Relaxed structures: amorphous SiO2/HfO2 with an oxide layer of 75% Sr and 25% U

Each slab has the added oxide between SiO2 below and HfO2 above. Learned potentials melted, quenched and relaxed it. DFT then relaxed only its middle, for up to 12 steps.

A slab (Hf24O108Si24Sr6U2), relaxed in r2SCAN:
164
Lattice="10.5 0 0 0 10.5 0 0 0 30" pbc="T T F"
O 6.726 3.791 5.483
O 4.233 2.712 5.553
O 1.91 1.123 5.942
O 9.252 4.657 5.979
O 4.84 5.424 6.146
Si 5.255 3.833 6.168
O 0.233 6.815 6.296
O 0.331 9.541 6.318
Si 3.357 1.663 6.469
Si 7.985 3.82 6.511
O 4.16 0.255 6.697
O 8.288 2.269 6.829
O 8.543 8.26 6.771
Si 10.364 5.351 6.934
Si 10.164 8.204 6.931
Si 1.011 0.326 7.044
O 1.026 4.237 7.077
O 6.202 9.382 7.17
O 4.175 7.852 7.303
Si 4.406 6.244 7.512
Si 4.647 9.438 7.55
O 10.489 1.35 7.749
O 2.946 2.609 7.75
O 5.408 3.419 7.764
Si 7.622 9.087 7.824
O 7.623 4.59 7.901
O 3.037 5.492 7.903
Si 8.918 1.454 8.067
Si 2.288 4.052 8.078
O 8.337 10.475 8.161
O 1.908 10.267 8.268
O 9.9 5.67 8.466
O 10.433 8.205 8.545
O 5.475 5.844 8.721
Si 6.268 4.406 8.754
O 4.267 9.809 9.091
O 7.386 8.302 9.209
O 8.599 2.178 9.465
Si 10.288 6.881 9.472
O 1.713 3.994 9.6
Si 2.851 10.385 9.573
O 6.568 3.81 10.201
O 1.199 6.527 10.172
O 3.359 1.254 10.327
O 6.138 1.254 10.434
Si 7.332 2.4 10.521
O 9.17 7.013 10.604
Si 7.816 7.891 10.727
Si 1.642 5.082 10.843
O 2.337 9.392 10.752
O 6.686 6.852 11.249
Si 4.717 1.133 11.264
O 2.976 5.07 11.651
O 4.161 7.563 11.677
O 0.392 4.782 11.918
Si 3.405 8.959 11.899
O 8.11 8.973 11.872
O 7.959 2.464 11.976
O 4.563 10.133 12.018
Si 5.461 6.78 12.283
O 4.74 2.068 12.549
Sr 8.971 0.478 12.574
O 5.403 5.354 12.956
O 2.574 8.968 13.296
Si 0.293 5.411 13.433
Sr 7.343 4.165 13.511
O 0.885 6.994 13.502
Sr 3.534 4.003 13.573
O 5.906 7.75 13.603
O 9.244 5.616 13.866
O 6.81 0.181 14.24
Sr 8.583 7.905 14.195
Si 2.078 7.752 14.268
O 10.313 9.983 14.294
U 5.038 0.65 14.514
O 1.234 4.617 14.462
O 3.218 0.98 14.629
O 3.459 6.909 14.628
O 5.806 2.72 14.83
Si 4.937 7.645 14.907
O 4.61 9.125 15.426
O 0.913 1.93 15.527
U 1.03 0.066 15.726
O 1.568 8.387 15.687
O 5.622 6.783 16.056
O 7.062 4.696 16.561
O 4.957 1.16 16.736
Hf 5.738 3.12 16.74
Sr 1.37 4.017 16.693
O 9.682 0.409 16.818
O 4.063 4.06 16.816
O 7.911 7.375 16.971
Si 6.718 6.177 17.179
O 2.308 0.01 17.353
Sr 3.418 7.852 17.61
O 7.853 2.53 18.437
O 2.436 5.72 18.379
O 5.434 6.016 18.365
Hf 3.833 0.862 18.502
Hf 9.209 0.898 18.634
O 2.631 2.632 18.587
O 10.416 2.645 18.584
O 10.271 5.842 18.554
O 4.779 9.576 18.631
Hf 9.032 7.547 18.736
O 5.193 2.645 18.772
O 7.781 5.781 18.751
O 9.997 9.349 18.759
Hf 3.757 4.335 18.938
Hf 8.964 4.165 19.126
O 7.469 0.414 19.75
O 2.094 7.904 19.777
O 7.455 7.974 19.875
O 2.24 0.547 20.003
Hf 1.261 2.457 20.145
Hf 1.206 6.029 20.052
Hf 6.017 9.41 20.15
Hf 6.547 2.259 20.165
Hf 6.332 6.028 20.226
Hf 0.967 9.449 20.187
O 2.272 4.265 20.443
O 10.229 0.843 20.529
O 7.518 4.06 20.512
O 5.023 0.794 20.601
O 10.253 4.211 20.647
O 4.951 4.502 20.601
O 10.187 7.574 20.616
O 5.06 7.644 20.685
O 0.911 2.484 22.274
O 6.16 2.487 22.273
O 0.908 5.975 22.275
O 6.159 5.977 22.275
O 0.906 9.475 22.271
O 6.156 9.48 22.269
O 3.633 2.477 22.474
O 8.882 2.478 22.467
O 3.631 5.975 22.474
O 8.881 5.977 22.471
O 3.628 9.473 22.467
O 8.88 9.479 22.462
Hf 4.742 0.725 22.755
Hf 9.994 0.728 22.753
Hf 4.747 4.227 22.761
Hf 9.997 4.228 22.757
Hf 4.742 7.725 22.757
Hf 9.993 7.727 22.754
Hf 2.158 2.474 23.861
Hf 7.409 2.476 23.857
Hf 2.157 5.972 23.862
Hf 7.408 5.977 23.86
Hf 2.156 9.471 23.858
Hf 7.408 9.477 23.853
O 0.86 0.729 24.227
O 6.111 0.731 24.227
O 0.864 4.227 24.235
O 6.114 4.23 24.236
O 0.86 7.724 24.23
O 6.112 7.732 24.228
O 3.301 0.719 24.28
O 8.553 0.725 24.278
O 3.306 4.223 24.287
O 8.556 4.226 24.281
O 3.301 7.724 24.285
O 8.553 7.73 24.279

A slab (Hf24O108Si24Sr6U2), relaxed in r2SCAN:
164
Lattice="10.5 0 0 0 10.5 0 0 0 30" pbc="T T F"
O 2.177 1.953 5.316
O 4.917 3.121 5.578
O 10.025 1.533 5.734
O 7.594 2.522 5.83
O 1.139 9.95 5.836
O 7.888 10.375 5.963
Si 1.027 1.058 6.094
Si 3.613 2.255 6.089
O 4.228 0.771 6.263
Si 8.544 1.323 6.379
Si 6.32 3.353 6.415
O 6.665 4.953 6.422
O 7.317 7.693 6.36
O 0.892 7.412 6.575
O 9.104 5.886 6.696
O 3.289 8.769 6.714
O 0.946 4.78 6.917
Si 1.653 8.799 6.883
Si 7.544 6.204 7.003
Si 7.343 9.203 6.963
Si 0.102 6.146 7.224
Si 4.272 9.977 7.232
O 3.107 3.1 7.389
O 5.803 9.532 7.355
O 1.308 1.248 7.7
O 6.145 2.661 7.893
Si 2.081 4.221 7.924
O 8.712 1.345 8.023
O 8.376 9.32 8.243
O 3.034 5.487 8.28
O 1.35 9.315 8.425
O 3.615 0.023 8.617
O 7.179 6.339 8.581
Si 2.012 0.276 8.811
O 10.498 6.438 8.804
Si 8.544 0.18 9.147
O 1.376 3.585 9.253
Si 6.301 2.081 9.392
O 7.033 0.651 9.63
Si 3.532 5.437 9.836
O 5.057 5.812 9.994
Si 6.449 6.621 10.017
O 1.711 1.18 10.119
O 4.891 1.815 10.134
O 7.003 3.274 10.217
Si 0.866 6.81 10.21
O 6.024 8.235 10.219
O 2.487 6.547 10.423
O 9.477 10.481 10.384
Si 2.138 2.81 10.546
O 3.342 4.007 10.59
O 0.67 8.209 10.922
O 9.287 3.731 11.143
Sr 8.843 8.263 11.219
O 7.396 6.347 11.261
O 0.282 5.815 11.399
O 4.528 10.077 11.548
Si 4.525 1.199 11.573
Si 7.813 3.276 11.596
Si 5.439 8.729 11.678
O 3.059 1.916 11.804
O 1.118 3.242 11.843
Si 10.444 4.394 12.024
Sr 10.302 0.992 12.364
O 7.973 1.852 12.38
O 4.674 7.586 12.468
O 6.821 9.089 12.558
O 7.14 4.115 12.8
O 5.26 1.741 12.891
Sr 2.315 7.427 12.911
O 2.567 4.918 13.421
O 10.041 4.567 13.585
Sr 6.292 6.197 13.709
O 9.074 9.486 13.67
U 3.008 3.147 13.767
Si 7.439 9.486 14.025
Hf 6.802 2.534 14.052
O 4.975 3.953 14.216
O 3.1 1.207 14.373
O 0.536 7.775 14.443
O 6.915 0.425 14.513
O 0.716 2.522 14.498
Si 9.983 3.565 14.918
Si 10.229 9.077 14.876
O 8.575 2.788 14.966
O 0.687 10.384 14.978
O 4.106 9.22 15.087
O 7.024 8.424 15.158
U 4.835 0.277 15.66
O 2.885 3.19 15.826
Hf 1.551 1.357 16.04
O 5.635 2.142 15.986
O 6.538 5.185 16.084
O 9.398 8.766 16.195
Hf 4.782 4.253 16.281
O 10.331 4.287 16.293
O 3.512 5.72 16.397
Sr 0.199 6.63 16.698
O 3.25 0.775 17.069
O 5.997 10.194 17.219
Hf 7.588 8.826 17.297
O 0.197 1.743 17.388
O 8.482 7.091 17.963
O 5.84 7.431 17.965
Hf 6.948 5.58 18.077
O 8.447 4.3 18.247
O 1.954 7.313 18.199
O 8.726 10.221 18.195
O 5.068 4.594 18.261
Hf 3.09 5.634 18.346
Sr 7.074 1.674 18.411
O 1.508 4.571 18.406
Hf 10.296 3.537 18.453
O 1.645 10.007 18.795
Hf 10.364 0.409 19.224
Hf 3.292 0.745 19.237
O 4.95 1.865 19.407
O 1.657 1.993 19.474
O 9.146 2.113 19.455
O 7.169 8.885 19.718
O 3.815 9.244 19.835
Hf 8.904 7.666 19.931
Hf 5.453 7.957 19.874
Hf 1.914 8.246 19.894
O 10.313 6.232 20.072
O 6.944 6.273 20.078
O 3.565 6.542 20.094
O 10.4 8.953 20.098
O 3.475 3.747 20.938
O 6.976 3.708 20.896
O 10.49 3.7 20.856
O 10.465 1.034 21.218
O 3.365 1.171 21.248
O 7.019 1.262 21.241
Hf 5.258 2.655 21.342
Hf 1.752 2.726 21.427
Hf 8.676 2.672 21.443
O 1.714 7.125 21.818
O 5.216 7.124 21.812
O 8.728 7.12 21.817
Hf 3.486 5.59 22.015
Hf 6.99 5.588 22.014
Hf 10.486 5.587 22.016
O 1.735 4.601 22.513
O 5.236 4.604 22.512
O 8.734 4.597 22.522
O 1.719 9.695 22.494
O 5.224 9.696 22.483
O 8.719 9.691 22.497
Hf 3.466 0.296 23.032
Hf 6.967 0.295 23.043
Hf 10.464 0.293 23.042
O 1.724 1.631 23.197
O 5.223 1.631 23.199
O 8.726 1.627 23.215
Hf 1.721 8.027 23.623
Hf 5.222 8.032 23.618
Hf 8.725 8.024 23.625
O 3.475 6.777 23.755
O 6.976 6.779 23.752
O 10.476 6.773 23.761
O 3.477 9.218 24.335
O 6.965 9.216 24.343
O 10.471 9.213 24.343

A slab (Hf24O108Si24Sr6U2), relaxed in r2SCAN:
164
Lattice="10.5 0 0 0 10.5 0 0 0 29" pbc="T T F"
O 4.544 0.043 5.235
O 7.251 0.693 5.151
O 0.292 7.362 5.182
O 1.915 9.595 5.307
O 9.718 9.804 5.267
O 3.735 7.748 5.376
O 5.562 2.706 5.625
O 0.119 4.393 5.599
Si 5.759 1.071 5.788
Si 0.486 8.895 5.751
Si 3.477 9.357 5.757
Si 8.717 0.44 5.883
O 9.642 1.796 5.881
O 4.323 5.068 5.881
Si 0.344 5.976 6.078
Si 3.5 6.407 6.338
Si 5.507 4.121 6.497
Si 10.071 3.192 6.594
O 6.832 5.11 6.628
O 1.92 6.02 6.556
O 9.479 6.137 7.008
O 5.866 0.78 7.384
O 8.721 3.647 7.359
O 0.529 8.757 7.385
O 3.595 9.379 7.385
O 8.28 10.356 7.354
Si 8.234 5.179 7.495
O 0.654 3.058 7.81
O 4.152 6.838 7.765
O 6.113 8.684 7.771
O 5.189 3.599 8.005
Si 6.819 10.139 8.038
Si 4.563 8.34 8.189
O 0.574 0.648 8.382
Si 0.458 9.596 8.758
Si 0.264 2.075 9.093
O 8.1 5.459 9.064
O 9.196 1.824 9.407
O 9.581 9.036 9.417
O 7.066 0.108 9.57
Si 5.433 3.573 9.626
O 6.767 2.704 9.841
O 4.434 8.597 9.758
O 1.54 9.524 9.978
Si 7.788 1.474 10.143
O 5.708 5.106 10.17
Si 9.076 5.154 10.336
O 1.333 1.807 10.379
O 10.165 4.006 10.401
O 9.893 6.58 10.516
O 4.309 3.062 10.747
Si 9.29 8.092 10.668
Si 1.879 0.33 10.925
O 7.72 8.096 10.969
O 3.446 0.11 11.234
Si 4.124 9.087 11.278
O 7.995 5.041 11.585
Si 6.39 5.291 11.626
O 8.13 1.37 11.687
O 10.156 8.553 11.925
O 5.597 9.329 12.012
O 3.279 8.022 12.066
Sr 1.528 6.555 12.216
O 1.007 0.276 12.326
O 6.054 6.722 12.331
Si 6.751 8.202 12.266
Sr 10.125 2.588 12.432
Si 4.195 3.486 12.364
O 5.636 4.285 12.654
O 2.919 4.378 12.755
Si 0.206 9.538 13.088
O 4.411 2.204 13.439
Sr 7.067 0.678 13.628
O 7.455 8.54 13.643
O 1.146 8.563 13.914
O 9.502 10.176 13.924
O 10.44 4.542 14.163
O 8.683 2.413 14.497
Sr 5.445 6.064 14.814
O 7.579 4.832 15.02
Si 4.564 2.447 15.094
Sr 2.106 4.701 15.336
O 4.33 3.981 15.42
O 6.034 1.909 15.588
U 9.103 3.958 15.604
U 8.796 8.769 15.625
Sr 2.348 9.332 15.685
O 3.478 1.536 15.941
O 3.362 6.899 15.934
O 10.089 7.274 15.921
O 7.507 10.188 15.954
O 7.205 7.338 16.068
O 0.205 2.809 16.39
O 10.34 10.057 16.464
Hf 6.863 1.327 17.365
O 8.085 3.046 17.645
O 5.213 0.09 17.694
Hf 10.481 1.235 17.681
O 1.573 5.515 17.724
O 5.232 5.503 17.734
O 8.868 5.558 17.715
O 1.72 8.12 17.726
O 1.879 0.443 17.849
O 5.221 7.977 17.804
O 8.712 8.183 17.85
Hf 3.484 6.882 17.895
Hf 3.703 1.416 18.001
Hf 6.942 6.868 17.983
Hf 10.483 6.985 18.013
O 8.629 0.572 18.058
O 5.526 2.518 18.43
O 3.136 3.178 18.787
O 0.034 3.027 19.063
Hf 8.8 4.206 19.181
Hf 5.051 4.271 19.24
Hf 1.583 4.306 19.322
Hf 5.261 9.344 19.341
Hf 1.725 9.437 19.335
Hf 8.672 9.53 19.386
O 3.44 8.304 19.517
O 6.987 8.163 19.589
O 10.49 8.287 19.571
O 0.007 0.296 19.722
O 6.962 5.194 19.655
O 3.417 5.526 19.737
O 6.898 0.225 19.8
O 3.537 0.34 19.782
O 10.398 5.563 19.761
O 5.2 4.349 21.427
O 1.7 4.351 21.429
O 8.697 4.351 21.43
O 1.702 9.601 21.426
O 5.199 9.598 21.428
O 8.697 9.601 21.425
O 1.7 1.628 21.622
O 5.199 1.625 21.622
O 8.699 1.627 21.621
O 1.698 6.876 21.62
O 5.199 6.873 21.622
O 8.698 6.875 21.621
Hf 3.448 0.51 21.913
Hf 6.949 0.51 21.912
Hf 10.449 0.513 21.909
Hf 3.448 5.76 21.91
Hf 6.948 5.76 21.913
Hf 10.448 5.761 21.913
Hf 1.7 3.096 23.013
Hf 5.2 3.095 23.011
Hf 8.699 3.096 23.012
Hf 1.7 8.346 23.009
Hf 5.199 8.344 23.011
Hf 8.699 8.346 23.008
O 3.449 1.946 23.439
O 6.95 1.946 23.438
O 10.449 1.948 23.437
O 3.45 4.387 23.384
O 6.947 4.387 23.385
O 10.449 4.389 23.385
O 3.448 7.196 23.435
O 6.949 7.196 23.438
O 10.449 7.199 23.436
O 3.448 9.637 23.385
O 6.949 9.637 23.384
O 10.448 9.639 23.378

A slab (Hf24O108Si24Sr6U2), relaxed in r2SCAN:
164
Lattice="10.5 0 0 0 10.5 0 0 0 29" pbc="T T F"
O 6.674 5.241 5.091
O 9.338 4.465 5.231
O 5.724 2.921 5.335
O 8.583 6.984 5.32
O 5.652 0.36 5.464
O 3.814 4.537 5.546
O 0.932 2.723 5.607
O 0.122 8.522 5.562
O 7.84 9.416 5.558
Si 8.158 5.497 5.72
O 5.369 8.294 5.711
O 1.144 0.239 5.805
Si 5.435 4.437 5.789
O 3.397 1.702 5.898
O 3.029 6.829 5.927
Si 9.041 8.372 5.976
Si 5.002 1.686 6.081
Si 6.322 9.556 6.124
Si 0.051 3.935 6.185
Si 1.845 1.586 6.308
O 1.177 5.092 6.407
Si 1.333 9.261 6.409
Si 2.759 5.348 6.508
Si 4.019 7.942 6.542
O 2.973 9.179 6.452
O 8.157 5.403 7.348
O 5.596 4.886 7.352
O 5.412 1.902 7.626
O 9.838 3.473 7.58
O 8.956 8.503 7.598
O 6.14 9.698 7.742
O 1.737 1.59 7.927
O 4.577 7.365 7.979
O 0.969 8.95 7.966
O 3.217 5.222 8.091
Si 8.679 4.283 8.398
Si 4.744 5.787 8.405
Si 9.995 9.21 8.611
O 9.903 0.354 8.66
O 7.448 3.324 8.856
Si 6.077 2.412 9.019
Si 0.8 1.107 9.225
Si 6.257 10.022 9.3
O 6.716 1.035 9.632
O 9.314 4.939 9.704
O 4.803 9.706 9.935
O 5.011 3.014 10.037
O 5.031 5.739 9.969
O 1.552 6.302 10.047
O 7.31 9.066 10.044
O 9.759 8.664 10.124
O 1.547 10.417 10.146
O 0.603 2.364 10.186
Sr 2.478 4.091 10.201
O 7.362 6.269 10.931
Si 8.713 5.404 11.121
Si 8.533 9.111 11.112
Si 5.777 6.241 11.38
Si 1.031 6.731 11.439
Si 4.803 9.275 11.498
Si 1.797 9.758 11.605
O 5.253 7.742 11.689
O 8.66 0.107 11.809
O 9.955 6.287 11.784
O 1.102 8.311 11.932
O 3.311 9.486 12.024
Sr 9.709 2.196 12.177
O 8.408 4.23 12.177
Sr 5.998 2.928 12.31
O 5.726 10.316 12.315
O 1.92 5.717 12.467
O 8.193 8.352 12.505
O 1.377 0.489 12.637
O 5.465 5.254 12.591
O 1.999 3.09 13.076
Hf 7.354 10.108 13.42
Si 2.04 4.696 13.719
Si 1.838 1.564 13.765
O 7.48 1.56 13.943
Sr 9.016 6.143 14.069
O 0.613 4.825 14.514
O 0.405 1.633 14.6
O 3.35 4.859 14.595
O 3.115 1.243 14.685
O 5.38 3.221 14.754
O 5.314 9.24 14.771
O 8.855 3.654 14.992
O 6.946 6.592 15.098
O 8.027 9.38 15.145
O 1.881 9.055 15.343
Hf 5.293 5.362 15.408
Hf 7.128 2.575 15.737
U 3.701 9.118 15.931
U 10.472 3.283 15.977
Hf 3.914 2.567 16.09
O 4.694 7.112 16.179
Hf 6.783 8.194 16.257
Sr 10.215 9.982 16.251
O 1.837 3.141 16.376
O 6.75 4.38 16.557
O 5.653 1.645 16.774
O 8.817 1.732 16.83
O 4.171 4.384 17.116
O 9.853 4.677 17.306
O 8.656 8.452 17.302
O 5.353 9.525 17.264
O 3.38 1.292 17.643
O 3.111 8.608 17.753
O 0.531 1.183 18.228
O 6.511 7.414 18.293
O 1.708 5.94 18.496
Hf 5.467 1.029 18.783
Hf 9.011 1.506 18.873
O 7.093 2.154 18.925
Hf 3.286 4.83 18.854
Sr 7.012 4.724 18.987
Hf 4.791 8.45 18.987
Hf 0.122 5.054 19.128
Hf 8.119 8.406 19.135
Hf 2.211 1.588 19.204
O 1.662 3.504 19.236
O 6.535 9.83 19.317
O 4.128 2.913 19.572
O 9.413 3.311 19.616
O 4.221 6.508 19.565
O 9.162 6.548 19.584
O 9.178 10.117 19.592
O 3.944 10.279 19.658
O 0.258 1.37 21.242
O 5.506 1.362 21.237
O 0.252 4.879 21.239
O 5.501 4.865 21.232
O 0.26 8.384 21.249
O 5.508 8.36 21.24
O 2.977 1.368 21.434
O 8.227 1.369 21.438
O 2.971 4.868 21.425
O 8.224 4.874 21.432
O 2.978 8.371 21.437
O 8.23 8.373 21.444
Hf 4.088 3.119 21.714
Hf 9.337 3.123 21.719
Hf 4.091 6.617 21.715
Hf 9.342 6.623 21.728
Hf 4.093 10.119 21.721
Hf 9.346 10.123 21.733
Hf 1.504 1.372 22.827
Hf 6.753 1.366 22.825
Hf 1.504 4.872 22.822
Hf 6.749 4.867 22.82
Hf 1.509 8.373 22.832
Hf 6.755 8.366 22.828
O 0.203 3.131 23.193
O 2.647 3.122 23.244
O 5.452 3.118 23.191
O 7.894 3.119 23.244
O 0.211 6.627 23.202
O 2.653 6.617 23.243
O 5.456 6.611 23.194
O 0.209 10.131 23.213
O 2.653 10.123 23.249
O 5.458 10.115 23.198
O 7.899 6.616 23.253
O 7.899 10.12 23.255

A slab (Hf24O108Si24Sr6U2), relaxed in r2SCAN:
164
Lattice="10.5 0 0 0 10.5 0 0 0 29" pbc="T T F"
O 9.456 5.36 5.172
O 6.75 5.894 5.193
O 4.896 7.964 5.168
O 4.37 0.25 5.468
O 0.571 7.324 5.468
O 1.628 4.806 5.554
O 4.18 5.397 5.626
O 2.514 9.02 5.569
Si 5.356 6.507 5.787
O 6.089 2.103 5.935
O 3.513 2.834 5.913
Si 0.357 5.767 5.907
Si 4.083 9.208 5.892
O 0.042 10.028 5.922
Si 8.049 5.33 5.999
Si 1.043 8.726 6.129
Si 3.06 4.377 6.227
Si 4.574 1.642 6.286
O 7.927 3.803 6.507
O 8.487 1.21 6.704
Si 7.349 2.369 6.915
Si 9.803 0.37 7.126
O 8.207 6.273 7.319
O 5.62 6.753 7.369
O 0.142 5.611 7.528
O 4.476 9.098 7.473
O 1.114 8.47 7.721
O 0.369 1.413 7.831
O 2.906 4.525 7.85
O 4.504 1.344 7.891
Si 4.758 7.742 8.307
O 9.441 9.755 8.255
Si 9.351 6.058 8.433
O 6.78 2.412 8.451
O 3.315 7.041 8.473
Si 0.017 8.71 8.879
Si 5.54 1.63 9.107
Si 3.095 5.57 9.072
O 9.624 7.438 9.23
Si 0.297 1.728 9.453
O 8.942 5.058 9.634
O 6.005 0.177 9.699
O 0.634 3.3 9.667
O 5.498 8.142 9.662
O 4.417 5.327 9.966
O 9.432 1.269 10.051
O 1.845 5.51 10.1
O 1.605 1.036 10.209
O 0.759 9.117 10.242
O 3.473 9.708 10.216
O 4.998 2.408 10.396
Si 5.058 9.535 10.382
Si 1.448 4.088 10.769
O 6.78 5.821 10.822
Si 1.975 10.074 10.803
Si 8.177 4.993 11.098
Sr 8.374 10.124 11.095
O 2.77 3.295 11.264
Si 5.275 5.651 11.295
Si 4.288 2.957 11.736
O 7.972 3.562 11.723
O 5.649 9.438 11.873
O 0.648 4.204 12.176
O 8.882 6.025 12.217
O 4.773 6.934 12.165
O 5.003 4.351 12.266
O 2.001 10.02 12.383
O 9.523 0.826 12.969
Si 5.448 8.202 12.964
O 4.194 2.069 13.05
Sr 1.774 1.65 13.325
O 9.538 8.689 13.442
O 0.715 6.6 13.475
O 6.952 7.959 13.475
Si 0.874 5.045 13.575
Sr 8.296 2.878 13.943
U 8.709 6.779 14.148
O 4.532 8.723 14.147
Si 9.666 10.17 14.053
Sr 2.099 8.361 14.241
O 2.178 4.427 14.385
O 7.627 5.289 14.494
O 10.232 4.455 14.597
Sr 4.61 3.679 14.916
O 0.552 10.374 14.947
O 8.571 10.425 15.255
Sr 6.237 9.5 15.63
O 6.544 2.273 15.747
O 10.036 2.289 15.883
O 2.563 2.394 15.897
O 9.813 6.986 15.923
Hf 1.063 3.76 16.082
O 7.095 7.444 16.235
O 2.823 7.376 16.257
U 10.048 0.57 16.817
O 9.84 9.326 17.471
O 1.588 0.155 17.625
O 4.732 0.515 17.644
Hf 6.276 1.895 17.59
O 4.576 3.151 17.561
O 1.157 5.258 17.577
O 8.006 0.665 17.779
O 8.306 5.397 17.78
Hf 2.948 1.827 17.888
O 1.082 2.698 17.865
O 4.782 5.914 17.884
Hf 9.892 6.798 17.902
Hf 2.818 6.843 18.016
Hf 6.704 6.808 17.953
O 6.189 8.695 18.574
O 0.999 7.728 18.709
O 8.457 7.777 18.914
O 6.634 3.2 19.05
O 3.301 8.516 19.076
Hf 4.705 4.397 19.282
Hf 1.39 9.581 19.324
Hf 8.146 9.741 19.291
Hf 4.758 9.848 19.35
Hf 1.08 4.078 19.403
O 2.985 3.121 19.471
Hf 8.301 4.273 19.451
O 9.828 3.08 19.552
O 2.975 0.456 19.788
O 2.971 5.58 19.805
O 10.058 5.624 19.784
O 10.026 10.496 19.768
O 6.493 0.4 19.881
O 6.49 5.628 19.852
O 1.243 4.437 21.471
O 4.75 4.438 21.473
O 8.244 4.434 21.475
O 1.243 9.686 21.471
O 4.753 9.687 21.472
O 8.244 9.685 21.475
O 1.242 1.71 21.664
O 4.745 1.712 21.666
O 8.242 1.71 21.672
O 1.245 6.961 21.663
O 4.747 6.961 21.667
O 8.245 6.96 21.669
Hf 2.995 0.597 21.955
Hf 6.494 0.594 21.96
Hf 9.992 0.595 21.958
Hf 2.995 5.847 21.955
Hf 6.496 5.845 21.959
Hf 9.994 5.846 21.957
Hf 1.244 3.181 23.053
Hf 4.745 3.181 23.055
Hf 8.243 3.18 23.058
Hf 1.246 8.431 23.053
Hf 4.748 8.431 23.056
Hf 8.247 8.43 23.058
O 2.993 4.473 23.425
O 6.494 4.471 23.432
O 9.993 4.473 23.429
O 2.996 9.724 23.424
O 6.495 9.721 23.434
O 9.995 9.723 23.43
O 2.993 2.033 23.479
O 6.492 2.03 23.485
O 9.995 2.033 23.482
O 2.995 7.283 23.48
O 6.496 7.28 23.485
O 9.998 7.283 23.481

A slab (Hf24O108Si24Sr6U2), relaxed in r2SCAN:
164
Lattice="10.5 0 0 0 10.5 0 0 0 29" pbc="T T F"
O 3.771 7.743 5.183
O 9.585 5.311 5.287
O 9.465 2.635 5.41
O 9.933 0.17 5.461
O 1.26 6.575 5.46
O 5.697 9.625 5.464
O 1.648 9.165 5.561
O 7.476 1.032 5.824
O 9.752 8.157 5.84
Si 2.315 7.725 5.88
Si 10.224 6.617 6.025
O 6.062 6.858 5.954
Si 5.131 8.196 5.97
Si 9.016 1.282 6.178
O 4.958 1.707 6.16
Si 9.757 3.975 6.215
Si 0.182 9.459 6.177
Si 6.038 0.501 6.287
O 5.662 4.224 6.529
O 0.708 3.971 6.932
Si 4.71 3.021 7.098
O 3.136 3.356 7.126
Si 5.891 5.716 7.129
O 8.655 4.036 7.404
O 2.402 7.455 7.49
O 4.741 8.423 7.541
O 9.818 6.382 7.596
O 6.136 0.165 7.846
O 9.345 1.273 7.798
O 0.458 9.829 7.753
Si 1.774 3.389 7.997
O 4.539 5.926 8.02
O 7.151 5.95 8.117
Si 8.667 5.42 8.237
Si 3.788 7.325 8.296
O 1.317 1.88 8.428
Si 0.189 0.711 8.587
O 5.104 2.772 8.643
O 1.861 4.375 9.28
Si 6.137 10.349 9.42
O 7.075 9.033 9.665
O 9.013 5.202 9.787
O 3.587 7.653 9.843
O 4.697 10.014 10.049
Si 5.778 2.679 10.098
O 10.459 0.371 10.154
O 6.527 1.237 10.202
O 6.887 3.836 10.248
O 1.08 6.601 10.638
O 9.115 7.8 10.616
O 2.284 9.935 10.645
Si 1.553 5.03 10.717
Si 3.615 9.036 10.716
Si 7.776 5.014 10.813
Si 7.534 8.024 10.836
O 6.988 6.442 10.933
O 4.686 3.01 11.234
Si 10.445 7.454 11.446
Si 0.888 10.356 11.43
O 0.39 4.244 11.517
O 2.869 4.957 11.668
O 0.426 8.865 12.023
O 3.921 8.568 12.225
O 7.018 8.593 12.239
O 8.393 4.6 12.276
Si 4.028 3.974 12.393
O 1.085 0.823 12.663
Si 9.999 4.828 12.745
O 10.088 6.487 12.73
O 4.956 5.185 12.985
O 8.373 0.145 13.193
O 3.544 3.005 13.553
U 3.382 6.957 13.603
Si 7.248 9.615 13.551
Sr 7.087 6.316 13.733
Sr 3.364 0.41 13.825
O 10.324 4.152 14.119
O 5.827 10.036 14.232
Sr 9.355 1.904 14.255
O 2.277 8.327 14.361
O 5.037 7.416 14.658
O 7.765 8.524 14.69
O 2.763 5.65 14.773
Sr 10.266 9.159 15.333
Sr 1.826 3.257 15.48
Sr 5.454 3.348 15.536
O 0.339 1.067 15.789
O 7.072 5.317 15.768
O 3.702 1.513 15.861
O 7.271 1.638 15.881
Hf 6.029 8.692 15.957
O 9.905 7.818 17.271
O 7.383 8.062 17.273
O 5.527 10.15 17.271
O 4.997 7.545 17.405
O 8.976 10.309 17.387
O 1.972 4.945 17.526
O 5.204 4.923 17.568
Hf 7.127 5.983 17.595
O 1.991 10.25 17.582
O 1.946 2.288 17.697
O 5.489 2.253 17.738
O 9.09 2.401 17.702
Hf 0.288 0.985 17.843
Hf 3.645 0.977 17.783
U 7.322 1.071 17.754
O 9.053 5.283 17.761
O 2.058 7.482 17.769
Hf 0.353 6.239 18.054
Hf 3.615 6.162 18.095
Hf 8.964 8.713 18.895
Hf 5.543 8.726 19.12
Hf 1.941 3.568 19.247
Hf 5.377 3.623 19.239
Hf 9.019 3.73 19.223
O 7.144 4.651 19.224
Hf 1.994 8.925 19.168
O 0.147 9.929 19.246
O 3.856 9.913 19.235
O 7.235 10.031 19.239
O 0.288 4.75 19.507
O 0.255 2.205 19.63
O 3.701 2.178 19.579
O 7.27 2.179 19.602
O 3.648 4.738 19.552
O 7.213 7.402 19.605
O 0.164 7.426 19.661
O 3.823 7.411 19.677
O 1.979 3.326 21.29
O 5.485 3.325 21.284
O 8.983 3.326 21.287
O 1.984 8.576 21.3
O 5.486 8.577 21.3
O 8.987 8.58 21.302
O 1.983 0.799 21.488
O 5.484 0.797 21.487
O 8.984 0.798 21.495
O 1.985 6.051 21.488
O 5.485 6.051 21.483
O 8.984 6.053 21.489
Hf 0.233 1.916 21.776
Hf 3.734 1.915 21.77
Hf 7.233 1.913 21.772
Hf 0.235 7.169 21.782
Hf 3.735 7.168 21.781
Hf 7.234 7.168 21.78
Hf 1.983 4.579 22.874
Hf 5.484 4.578 22.869
Hf 8.982 4.577 22.872
Hf 1.984 9.833 22.883
Hf 5.483 9.832 22.884
Hf 8.984 9.83 22.887
O 0.23 3.286 23.247
O 3.735 3.286 23.24
O 7.232 3.284 23.241
O 0.235 0.481 23.309
O 3.733 0.482 23.305
O 7.23 0.479 23.308
O 0.233 5.726 23.302
O 3.735 5.726 23.302
O 7.231 5.725 23.302
O 0.236 8.538 23.258
O 3.734 8.538 23.254
O 7.235 8.536 23.256
